Relaxed structures: I41/amd Sn(101) on P212121 BaSiO3(001)

4 cells of Sn(101) on 3 of BaSiO3(001), with [010] along [010]; the film is strained by +3.1% and −4.5% in the plane and +1.6% along its normal. The learned potential PET-MAD placed the film on the substrate, for up to three pairs of terminations. DFT then relaxed up to 6 Å on each side of the interface, with the rest of the substrate held and the rest of the film rigid, and the same atoms of each slab alone.

The interface (Ba18O54Si18Sn40), relaxed in r2SCAN+rVV10:
130
Lattice="0 5.5765 0 -13.7083 0 0 0 0 44.8" pbc="T T F"
O -10.235 2.272 6.839
O -5.666 2.272 6.839
O -1.097 2.272 6.839
Ba -12.45 3.793 7.13
Ba -7.881 3.793 7.13
Ba -3.311 3.793 7.13
O -10.241 5.154 7.626
O -5.672 5.154 7.626
O -1.102 5.154 7.626
Si -9.937 1.128 7.896
Si -5.368 1.128 7.896
Si -0.798 1.128 7.896
O -12.868 1.173 8.277
O -8.299 1.173 8.277
O -3.729 1.173 8.277
O -10.582 1.515 9.406
O -6.013 1.515 9.406
O -1.443 1.515 9.406
Si -12.206 1.656 9.724
Si -7.636 1.656 9.724
Si -3.067 1.656 9.724
O -12.503 3.227 9.914
O -7.934 3.227 9.914
O -3.364 3.227 9.914
Ba -10.164 4.535 10.58
Ba -5.594 4.535 10.58
Ba -1.025 4.535 10.58
O -12.549 0.664 10.929
O -7.98 0.664 10.929
O -3.41 0.664 10.929
O -10.297 3.43 12.963
O -5.727 3.43 12.963
O -1.158 3.43 12.963
Ba -12.654 1.756 13.286
Ba -8.085 1.756 13.286
Ba -3.515 1.756 13.286
O -10.31 0.448 13.874
O -5.74 0.448 13.874
O -1.171 0.448 13.874
Si -10.61 4.471 14.137
Si -6.04 4.471 14.137
Si -1.471 4.471 14.137
O -12.232 4.358 14.506
O -7.663 4.358 14.506
O -3.093 4.358 14.506
O -9.948 4.007 15.595
O -5.378 4.007 15.595
O -0.809 4.007 15.595
Si -12.895 3.893 15.964
Si -8.325 3.893 15.964
Si -3.756 3.893 15.964
O -12.595 2.341 16.227
O -8.025 2.341 16.227
O -3.456 2.341 16.227
Ba -10.37 1.032 16.815
Ba -5.8 1.032 16.815
Ba -1.231 1.032 16.815
O -12.582 4.935 17.138
O -8.012 4.935 17.138
O -3.443 4.935 17.138
O -10.174 2.102 19.17
O -5.602 2.109 19.228
O -1.174 2.075 19.19
Ba -12.451 3.779 19.489
Ba -7.885 3.783 19.488
Ba -3.3 3.782 19.5
O -10.213 5.083 20.087
O -5.665 5.095 20.136
O -1.079 5.062 20.13
Si -9.888 1.055 20.346
Si -0.784 1.045 20.351
Si -5.337 1.064 20.405
O -12.853 1.18 20.602
O -8.27 1.145 20.737
O -3.729 1.096 20.843
O -10.566 1.526 21.785
O -1.408 1.504 21.835
O -6.019 1.529 21.864
Si -12.209 1.577 22.103
Si -7.649 1.708 22.18
Si -3.015 1.681 22.229
O -12.518 3.139 22.305
O -7.931 3.276 22.299
O -3.32 3.246 22.351
Ba -5.543 4.539 22.93
Ba -10.282 4.415 22.973
Ba -0.909 4.453 23.041
O -12.522 0.444 23.16
O -8.019 0.707 23.389
O -3.316 0.702 23.481
Sn -8.885 1.181 25.404
Sn -2.633 0.892 25.663
Sn -6.134 3.301 26.035
Sn -12.613 3.415 25.953
Sn -13.419 0.653 26.653
Sn -3.231 3.659 26.749
Sn -9.833 3.996 26.784
Sn -6.508 0.539 26.996
Sn -0.67 3.51 28.444
Sn -10.931 0.812 28.521
Sn -4.011 0.79 28.631
Sn -7.491 3.48 28.67
Sn -1.111 0.727 29.493
Sn -8.115 0.722 29.616
Sn -11.559 3.602 29.638
Sn -4.651 3.575 29.686
Sn -12.496 0.766 31.443
Sn -5.642 0.766 31.443
Sn -9.069 3.554 31.443
Sn -2.215 3.554 31.443
Sn -9.626 0.766 32.441
Sn -2.771 0.766 32.441
Sn -13.053 3.554 32.441
Sn -6.198 3.554 32.441
Sn -7.236 0.762 34.262
Sn -0.382 0.762 34.262
Sn -10.663 3.551 34.262
Sn -3.809 3.551 34.262
Sn -11.23 0.764 35.331
Sn -4.375 0.764 35.331
Sn -7.803 3.553 35.331
Sn -0.948 3.553 35.331
Sn -8.649 0.761 37.066
Sn -1.794 0.761 37.066
Sn -12.076 3.549 37.066
Sn -5.221 3.549 37.066
Sn -12.703 0.763 38.047
Sn -5.849 0.763 38.047
Sn -9.276 3.551 38.047
Sn -2.422 3.551 38.047

The strained slab of I41/amd Sn(101) alone (Sn40), relaxed in r2SCAN+rVV10:
40
Lattice="0 5.5765 0 -13.7083 0 0 0 0 25.6" pbc="T T F"
Sn -9.452 0.776 6.608
Sn -2.597 0.776 6.608
Sn -12.878 3.564 6.608
Sn -6.024 3.564 6.607
Sn -13.535 0.776 7.723
Sn -6.681 0.776 7.723
Sn -10.108 3.564 7.723
Sn -3.254 3.564 7.723
Sn -10.892 0.776 9.328
Sn -4.038 0.776 9.328
Sn -7.465 3.564 9.328
Sn -0.612 3.564 9.328
Sn -8.092 0.776 10.519
Sn -1.238 0.776 10.519
Sn -11.519 3.564 10.519
Sn -4.665 3.564 10.519
Sn -12.516 0.777 12.302
Sn -5.662 0.777 12.302
Sn -9.089 3.565 12.302
Sn -2.235 3.565 12.302
Sn -9.646 0.777 13.3
Sn -2.792 0.777 13.3
Sn -13.073 3.565 13.3
Sn -6.219 3.565 13.3
Sn -7.257 0.774 15.12
Sn -0.402 0.774 15.12
Sn -10.684 3.562 15.12
Sn -3.829 3.562 15.12
Sn -11.25 0.776 16.19
Sn -4.396 0.776 16.19
Sn -7.823 3.564 16.19
Sn -0.969 3.564 16.19
Sn -8.669 0.772 17.924
Sn -1.815 0.772 17.924
Sn -12.096 3.561 17.924
Sn -5.242 3.561 17.924
Sn -12.723 0.774 18.906
Sn -5.869 0.774 18.906
Sn -9.296 3.562 18.906
Sn -2.442 3.562 18.906
